Relaxed surfaces of PoSn5Te4 (R3m)

Miller indices refer to the conventional cell with roughly a = 4.5 Å, c = 55.8 Å. A slab's termination, or an adsorbate's site, needn't be the most stable one. Unless it was free, the lattice is the bulk crystal's, which may come from another functional.

A (1 0 -1 10) slab (4 Po, 20 Sn and 16 Te atoms), relaxed in r2SCAN+rVV10 with the first 20 atoms held:
40
Lattice="4.49 0 0 0 22.6168 0 0 0 24.0273" pbc="T T F"
Sn 2.245 11.714 10.337
Sn 2.245 2.571 10.404
Sn 2.245 7.065 10.425
Te 0 13.832 10.437
Sn 2.245 16.203 10.361
Sn 2.245 20.695 10.382
Te 0 0.197 10.482
Te 0 4.689 10.504
Po 0 9.264 10.468
Te 0 18.321 10.461
Sn 0 13.942 13.523
Sn 0 18.431 13.547
Sn 0 0.307 13.569
Sn 0 4.799 13.59
Sn 0 9.293 13.611
Te 2.245 16.06 13.624
Te 2.245 20.549 13.648
Te 2.245 2.426 13.669
Te 2.245 6.918 13.691
Po 2.245 11.493 13.655
Po 2.245 6.971 7.293
Te 2.245 11.552 7.314
Te 2.245 16.05 7.333
Te 2.245 2.412 7.373
Sn 0 9.542 7.418
Sn 0 14.049 7.449
Te 2.245 20.544 7.356
Sn 0 0.419 7.496
Sn 0 4.891 7.517
Sn 0 18.546 7.474
Te 0 0.181 16.635
Sn 2.245 2.682 16.63
Sn 2.245 7.182 16.648
Sn 2.245 16.337 16.581
Te 0 18.322 16.619
Sn 2.245 20.807 16.606
Te 0 4.675 16.658
Te 0 9.18 16.656
Sn 2.245 11.722 16.684
Po 0 13.798 16.716

A (11-20) slab (5 Po, 25 Sn and 20 Te atoms), relaxed in r2SCAN+rVV10:
50
Lattice="7.7769 0 0 2.5923 18.5343 0 0 0 23.2799" pbc="T T F"
Po 7.701 0.002 7.1
Te 5.091 3.752 7.238
Te 2.503 7.434 7.249
Te 7.67 11.122 7.245
Te 5.068 14.787 7.228
Sn 2.74 2.179 7.281
Sn 7.952 5.811 7.321
Sn 5.35 9.486 7.325
Sn 2.742 13.154 7.324
Sn 7.941 16.82 7.283
Sn 3.834 16.689 9.244
Po 3.8 0.056 9.317
Sn 6.483 1.955 9.25
Te 1.234 3.815 9.349
Sn 3.876 5.661 9.304
Te 6.42 7.482 9.347
Sn 9.051 9.347 9.292
Sn 6.446 13.028 9.3
Te 8.998 14.838 9.344
Te 3.823 11.159 9.352
Po 7.71 0.021 11.64
Sn 2.765 2.144 11.64
Te 5.115 3.716 11.64
Sn 7.94 5.807 11.64
Te 2.493 7.433 11.64
Sn 5.343 9.488 11.64
Te 7.666 11.121 11.64
Sn 2.74 13.184 11.64
Te 5.061 14.817 11.64
Sn 7.928 16.879 11.64
Te 1.234 3.815 13.931
Te 6.42 7.482 13.933
Te 3.823 11.159 13.928
Te 8.998 14.838 13.936
Po 3.8 0.056 13.962
Sn 6.483 1.955 14.03
Sn 3.876 5.661 13.976
Sn 9.051 9.347 13.987
Sn 6.446 13.028 13.98
Sn 3.834 16.689 14.036
Sn 2.74 2.179 15.999
Te 5.091 3.752 16.042
Sn 7.952 5.811 15.959
Te 2.503 7.434 16.031
Sn 5.35 9.486 15.955
Te 7.67 11.122 16.035
Sn 2.742 13.154 15.956
Sn 7.941 16.82 15.997
Te 5.068 14.787 16.052
Po 7.701 0.002 16.18

A (2 1 -3 10) slab (8 Po, 40 Sn and 32 Te atoms), relaxed in r2SCAN+rVV10 with the first 40 atoms held:
80
Lattice="11.8794 0 0 1.6971 19.1708 0 0 0 24.321" pbc="T T F"
Sn 11.879 0.282 9.992
Te 2.546 2.029 10.037
Sn 5.091 4.076 10.003
Te 7.637 5.823 10.047
Sn 10.182 7.873 10.012
Sn 3.394 11.671 10.022
Sn 8.485 15.47 10.031
Te 12.728 9.622 10.057
Te 5.94 13.419 10.067
Po 11.031 17.314 10.05
Sn 7.637 0.658 11.413
Sn 0.849 4.451 11.423
Sn 5.94 8.249 11.433
Sn 11.031 12.047 11.443
Te 10.182 2.405 11.458
Te 3.394 6.199 11.468
Te 8.485 9.997 11.478
Te 1.697 13.795 11.487
Sn 4.243 15.846 11.452
Po 6.788 17.69 11.471
Sn 3.394 1.033 12.834
Sn 8.485 4.827 12.844
Te 5.94 2.78 12.879
Te 11.031 6.574 12.889
Sn 1.697 8.624 12.854
Te 4.243 10.373 12.899
Sn 6.788 12.422 12.864
Te 9.334 14.17 12.908
Sn 11.879 16.222 12.873
Po 2.546 18.065 12.892
Sn 11.031 1.409 14.254
Te 1.697 3.156 14.299
Sn 4.243 5.203 14.265
Te 6.788 6.95 14.31
Sn 9.334 9 14.275
Te 11.879 10.749 14.319
Sn 2.546 12.798 14.285
Te 5.091 14.546 14.329
Sn 7.637 16.597 14.294
Po 10.182 18.441 14.313
Po 7.709 16.442 7.213
Te 11.034 1.217 7.299
Te 4.244 5.022 7.304
Te 9.334 8.822 7.315
Te 2.542 12.621 7.324
Sn 1.818 3.349 7.479
Sn 6.909 7.146 7.486
Sn 11.996 10.94 7.497
Sn 5.221 14.725 7.491
Sn 10.287 18.728 7.451
Te 6.801 1.577 8.634
Te 11.902 5.384 8.637
Te 5.117 9.184 8.646
Po 3.388 16.868 8.588
Sn 6.211 18.711 8.621
Sn 9.574 3.422 8.683
Sn 2.792 7.221 8.695
Sn 7.877 11.018 8.707
Te 10.2 12.979 8.655
Sn 12.952 14.8 8.717
Sn 6.696 1.991 15.661
Te 9.268 3.621 15.665
Sn 11.787 5.772 15.669
Te 2.469 7.414 15.672
Sn 5.002 9.573 15.68
Te 7.562 11.214 15.684
Sn 10.104 13.379 15.687
Te 12.657 15.031 15.678
Sn 3.294 17.257 15.748
Po 5.912 18.914 15.762
Sn 2.727 2.154 16.872
Sn 7.841 5.927 16.869
Sn 1.053 9.722 16.879
Sn 6.137 13.52 16.883
Sn 11.236 17.328 16.917
Te 5.004 4.002 16.971
Te 10.099 7.793 16.976
Te 3.311 11.591 16.986
Te 8.396 15.402 16.978
Po 11.767 0.182 17.083

A (10-14) slab (6 Po, 30 Sn and 24 Te atoms), relaxed in r2SCAN+rVV10 with the first 24 atoms held:
60
Lattice="8.9799 0 0 0 19.2458 0 0 0 25.5744" pbc="T T F"
Sn 2.245 8.741 10.895
Sn 6.735 8.741 10.895
Po 2.245 18.219 10.935
Po 6.735 18.219 10.935
Sn 0 1.329 11.622
Sn 4.49 1.329 11.622
Te 0 10.707 11.691
Te 4.49 10.707 11.691
Te 2.245 3.293 12.418
Te 6.735 3.293 12.418
Sn 2.245 12.972 12.403
Sn 6.735 12.972 12.403
Sn 0 5.556 13.131
Sn 4.49 5.556 13.131
Te 0 14.938 13.199
Te 4.49 14.938 13.199
Te 2.245 7.521 13.928
Te 6.735 7.521 13.928
Sn 2.245 17.206 13.91
Sn 6.735 17.206 13.91
Sn 0 9.788 14.639
Sn 4.49 9.788 14.639
Po 0 0.021 14.68
Po 4.49 0.021 14.68
Po 0.002 17.123 7.149
Sn 0.003 7.79 7.507
Te 2.198 9.646 8.02
Te 6.775 9.629 8.036
Sn 1.992 19.231 8.059
Sn 6.955 19.241 8.066
Te 8.968 2.092 8.661
Te 4.511 2.297 8.811
Sn 0.006 11.581 8.815
Sn 4.488 11.905 8.964
Te 2.263 13.907 9.528
Te 6.702 13.92 9.465
Sn 2.395 4.329 9.636
Sn 6.531 4.391 9.577
Sn 0 16.126 9.982
Te 4.494 6.488 10.194
Te 8.975 6.557 10.197
Sn 4.536 15.863 10.269
Sn 6.709 2.572 15.389
Te 2.247 11.727 15.369
Te 6.718 11.809 15.396
Sn 2.256 2.366 15.643
Sn 8.845 14.071 16
Te 4.521 4.395 16.139
Te 8.956 4.41 16.069
Sn 4.727 14.023 16.071
Sn 6.737 6.545 16.689
Sn 2.247 6.789 16.821
Te 6.732 16.023 16.758
Te 2.247 16.173 16.915
Te 0.026 8.683 17.541
Te 4.462 8.699 17.531
Sn 4.235 18.312 17.542
Sn 0.282 18.326 17.557
Sn 2.238 10.53 18.056
Po 2.252 1.194 18.437
